Relaxed point defects in Co3Ni3P2Ge (P-62m)

Each is one defect in a periodic cell, named by the atoms that it adds and removes. Nearby atoms may have rearranged, and its site needn't be the most stable one. Unless it was free, the lattice is the bulk crystal's, which may come from another functional.

One interstitial H atom (Co18Ge6HNi18P12), relaxed in LDA with the lattice free:
55
Lattice="2.8621 -4.9832 13.5123 0.0003 -0.0021 -20.2694 5.7252 0.0034 27.0257" pbc="T T T"
Ni 1.411 -1.805 -11.831
Ni 1.188 -2.001 -8.479
Co 2.086 -3.634 -6.782
P 2.861 -1.668 -6.756
Co 1.556 -0.009 -6.791
P 2.861 -1.674 -3.406
Co 1.558 -0.014 -3.388
Ni 1.188 -2.001 -1.709
P 2.85 -1.682 -0.045
Co 1.538 -0.009 -0.017
Ge 2.86 -4.957 1.673
Ni 4.033 -2.953 1.673
Ni 3.37 -0.296 1.669
Co 4.402 -4.939 3.401
P 2.854 -1.688 3.382
Co 4.952 -1.377 3.39
Co 1.551 -0.013 3.361
Ni 3.399 -0.009 5.033
Ni 3.962 -2.943 5.08
Ni 1.179 -2.027 5.075
P 5.712 -3.321 6.729
P 2.856 -1.647 6.708
Co 4.934 -1.353 6.728
Ni 4.139 -3.039 8.418
Ge 5.708 -0.004 8.429
P 5.71 -3.328 10.1
Co 4.931 -1.365 10.111
P 2.848 -1.633 10.163
Ni 6.244 -4.978 11.825
Ni 3.982 -2.948 11.788
Ni 3.398 -0.019 11.81
Ge 5.714 -0.02 11.806
P 5.647 -3.321 13.402
Co 4.946 -1.356 13.515
H 7.163 -3.451 15.194
Ni 4.032 -2.977 15.193
Ni 3.395 -0.025 15.182
Co 7.738 -3.612 16.784
Co 4.944 -1.343 16.876
P 5.65 -3.312 16.983
Ni 3.97 -2.952 18.557
Co 4.416 -4.952 20.229
P 5.732 -3.321 20.238
Co 4.952 -1.376 20.226
Ni 6.239 -4.918 21.949
Ni 6.89 -2.076 21.942
Ge 5.76 -0.087 21.942
Co 7.809 -3.639 23.641
P 5.732 -3.319 23.668
Co 7.789 -3.634 26.997
Ni 6.868 -2.029 28.693
Co 7.785 -3.631 30.39
Ge 8.554 -4.958 32.101
Co 7.732 -3.616 33.871
Ge 8.573 -4.964 38.81
